Relaxed surfaces of HfCaRb2O4 (Pbcm)

Miller indices refer to the conventional cell with roughly a = 6.8 Å, b = 5.8 Å, c = 13.0 Å. A slab's termination, or an adsorbate's site, needn't be the most stable one. Unless it was free, the lattice is the bulk crystal's, which may come from another functional.

A (001) slab (4 Ca, 4 Hf, 16 O and 8 Rb atoms), relaxed in r2SCAN+rVV10:
32
Lattice="5.7788 0 0 0 6.7941 0 0 0 28.7228" pbc="T T F"
Rb 0.564 6.296 8.176
Rb 3.244 3.928 8.251
O 5.157 4.521 9.919
O 2.277 2.372 10.04
O 2.479 6.041 10.047
O 5.405 0.729 10.129
Ca 4.362 2.547 11.119
Hf 4.321 5.947 11.149
Hf 1.457 0.903 11.169
Ca 1.42 4.244 11.175
O 3.277 0.723 12.24
O 0.622 2.357 12.34
O 3.527 4.439 12.298
O 0.373 6.063 12.26
Rb 5.25 0.834 14.366
Rb 2.5 2.568 14.371
Rb 5.39 4.226 14.352
Rb 2.361 5.96 14.356
O 0.638 2.355 16.425
O 3.511 4.437 16.382
O 3.262 0.731 16.462
O 0.388 6.071 16.483
Ca 4.31 2.551 17.547
Hf 1.431 0.848 17.574
Ca 1.472 4.247 17.604
Hf 4.346 5.892 17.554
O 2.516 6.065 18.593
O 5.368 0.753 18.675
O 5.166 4.422 18.683
O 2.268 2.273 18.803
Rb 3.454 0.498 20.546
Rb 0.355 2.866 20.472

A (110) slab (12 Ca, 12 Hf, 48 O and 24 Rb atoms), relaxed in r2SCAN+rVV10:
96
Lattice="8.9194 0 0 0 12.8228 0 0 0 29.3679" pbc="T T F"
Rb 3.118 3.206 7.572
O 4.566 1.078 8.432
O 4.566 5.334 8.432
Rb 8.801 3.206 8.795
Ca 6.537 6.482 8.819
Rb 1.372 9.617 8.824
Ca 6.537 12.752 8.819
O 8.488 7.578 9.257
O 8.488 11.656 9.257
O 1.656 1.198 9.588
O 1.656 5.214 9.588
Hf 3.505 0.236 9.921
Hf 3.505 6.175 9.921
Rb 5.549 3.206 9.977
O 5.087 7.506 10.121
O 5.087 11.728 10.121
Rb 7.082 9.617 10.32
O 7.541 1.205 10.383
O 7.541 5.207 10.383
Hf 0.292 6.417 10.709
Hf 0.292 12.817 10.709
O 2.168 7.489 10.945
O 2.168 11.745 10.945
Rb 2.151 3.206 11.345
Rb 3.997 9.617 11.422
O 4.103 1.242 11.474
O 4.103 5.17 11.474
Ca 6.074 6.413 12.004
Ca 6.074 12.821 12.004
Rb 7.945 3.206 12.335
O 8.124 7.456 12.268
O 8.124 11.778 12.268
Rb 0.929 9.617 12.459
O 0.805 1.089 12.664
O 0.805 5.322 12.664
Ca 2.867 6.432 13.084
Ca 2.867 12.803 13.084
Rb 4.866 3.206 13.396
O 4.848 7.555 13.635
O 4.848 11.679 13.635
Rb 6.734 9.617 13.658
O 6.757 1.099 13.944
O 6.757 5.312 13.944
Hf 8.656 0.01 14.113
Hf 8.656 6.401 14.113
Rb 1.705 3.206 14.535
O 1.391 7.581 14.453
O 1.391 11.653 14.453
Rb 3.47 9.617 14.833
O 3.784 1.169 14.915
O 3.784 5.242 14.915
Hf 5.438 6.422 15.255
Hf 5.438 12.812 15.255
O 7.337 7.511 15.424
O 7.337 11.723 15.424
O 0.327 1.143 15.733
Rb 7.36 3.206 15.71
O 0.327 5.268 15.733
Rb 0.31 9.617 15.972
Ca 2.309 0.02 16.284
Ca 2.309 6.391 16.284
O 4.37 7.501 16.704
O 4.37 11.733 16.704
Rb 4.247 3.206 16.909
Rb 6.149 9.617 17.033
O 5.971 1.044 17.1
O 5.971 5.367 17.1
Ca 8.02 0.002 17.364
Ca 8.02 6.409 17.364
Rb 1.178 3.206 17.946
O 1.072 7.653 17.894
O 1.072 11.581 17.894
Rb 3.024 9.617 18.022
O 3.007 1.077 18.423
O 3.007 5.334 18.423
Hf 4.883 0.006 18.659
Hf 4.883 6.405 18.659
Rb 7.012 3.206 19.048
O 6.553 7.616 18.985
O 6.553 11.618 18.985
O 0.088 1.095 19.246
O 0.088 5.316 19.246
Hf 1.67 6.647 19.447
Rb 8.545 9.617 19.391
Hf 1.67 12.587 19.447
O 3.519 7.609 19.78
O 3.519 11.625 19.78
O 5.607 1.167 20.111
O 5.607 5.245 20.111
Ca 7.558 0.071 20.548
Rb 3.804 3.206 20.543
Ca 7.558 6.34 20.548
Rb 5.294 9.617 20.573
O 0.609 7.489 20.935
O 0.609 11.745 20.935
Rb 2.057 9.617 21.795

A (011) slab (8 Ca, 8 Hf, 32 O and 16 Rb atoms), relaxed in r2SCAN+rVV10:
64
Lattice="6.7941 0 0 0 14.0648 0 0 0 26.6306" pbc="T T F"
O 0.546 1.042 8.261
O 4.43 13.788 8.305
Rb 4.238 11.206 8.489
Rb 0.836 11.359 8.536
O 6.151 8.944 8.937
O 2.352 9.093 9.229
Ca 2.523 0.527 9.286
Hf 5.853 0.487 9.411
Rb 0.79 3.927 9.385
Rb 4.234 4.264 9.396
Ca 4.248 7.759 9.453
O 2.345 6.284 9.594
Hf 0.874 7.766 9.599
O 6.094 6.224 9.922
O 4.434 1.601 10.374
O 6.102 12.885 10.574
O 2.33 12.772 10.702
O 0.752 1.175 10.969
Rb 5.95 10.256 11.507
O 0.76 7.911 11.569
O 4.45 7.838 11.739
Rb 2.586 10.228 11.68
Ca 2.575 6.428 12.001
Hf 5.901 6.406 12.019
Ca 4.221 13.432 11.974
Hf 0.89 13.505 12.011
O 4.426 5.051 12.237
Rb 2.565 2.792 12.27
Rb 5.942 2.723 12.424
O 0.733 5.038 12.503
O 2.411 0.084 13.239
O 0.746 11.737 13.264
O 4.383 11.607 13.392
O 6.048 14.018 13.367
O 6.061 6.653 14.127
Rb 0.853 8.967 14.207
O 2.368 6.64 14.393
Rb 4.229 8.899 14.36
Hf 0.893 5.285 14.612
Ca 4.219 5.262 14.63
Hf 5.904 12.25 14.62
Ca 2.573 12.323 14.656
O 2.344 3.853 14.891
Rb 4.208 1.462 14.95
Rb 0.844 1.435 15.124
O 6.035 3.78 15.062
O 6.042 10.515 15.662
O 4.464 12.983 15.928
O 0.692 12.87 16.056
O 2.36 10.089 16.256
O 0.7 5.466 16.708
Hf 5.92 3.925 17.031
O 4.449 5.407 17.037
Ca 2.546 3.931 17.178
Rb 2.56 7.427 17.234
Rb 6.005 7.764 17.246
Hf 0.941 11.203 17.22
Ca 4.271 11.164 17.344
O 4.442 2.597 17.402
O 0.644 2.746 17.693
Rb 5.958 0.331 18.095
Rb 2.556 0.484 18.142
O 2.364 11.967 18.326
O 6.248 10.648 18.37

A (001) slab (8 Ca, 8 Hf, 32 O and 16 Rb atoms), relaxed in r2SCAN+rVV10 with the first 36 atoms held:
64
Lattice="5.7788 0 0 0 6.7941 0 0 0 41.5456" pbc="T T F"
Rb 5.246 0.829 14.361
Rb 2.497 2.568 14.361
Rb 5.387 4.226 14.361
Rb 2.357 5.966 14.361
O 0.625 2.35 16.401
O 3.514 4.444 16.401
O 3.273 0.722 16.481
O 0.384 6.072 16.481
Hf 1.445 0.87 17.567
Ca 4.334 2.558 17.567
Ca 1.445 4.236 17.567
Hf 4.334 5.924 17.567
O 5.395 0.722 18.654
O 2.265 2.35 18.733
O 5.154 4.444 18.733
O 2.506 6.072 18.654
Rb 3.422 0.829 20.773
Rb 0.392 2.568 20.773
Rb 3.281 4.226 20.773
Rb 0.533 5.966 20.773
O 2.265 2.35 22.812
O 5.154 4.444 22.812
O 5.395 0.722 22.892
O 2.506 6.072 22.892
Hf 1.445 0.87 23.978
Ca 4.334 2.558 23.978
Ca 1.445 4.236 23.978
Hf 4.334 5.924 23.978
O 3.273 0.722 25.065
O 0.625 2.35 25.145
O 3.514 4.444 25.145
O 0.384 6.072 25.065
Rb 5.246 0.829 27.184
Rb 2.497 2.568 27.184
Rb 5.387 4.226 27.184
Rb 2.357 5.966 27.184
Rb 0.563 6.293 8.176
Rb 3.245 3.926 8.251
O 5.156 4.52 9.92
O 2.277 2.373 10.041
O 2.478 6.043 10.046
O 5.404 0.729 10.129
Ca 4.362 2.548 11.119
Hf 1.456 0.903 11.166
Ca 1.419 4.245 11.175
Hf 4.319 5.947 11.15
O 3.275 0.724 12.24
O 0.621 2.357 12.34
O 3.525 4.441 12.299
O 0.372 6.063 12.259
O 0.635 2.353 29.246
O 3.511 4.437 29.206
O 3.262 0.731 29.287
O 0.386 6.07 29.306
Hf 1.429 0.847 30.395
Ca 4.308 2.549 30.37
Ca 1.473 4.246 30.427
Hf 4.345 5.891 30.379
O 2.514 6.065 31.416
O 5.367 0.752 31.499
O 5.167 4.421 31.505
O 2.267 2.274 31.625
Rb 0.356 2.868 33.294
Rb 3.452 0.501 33.37
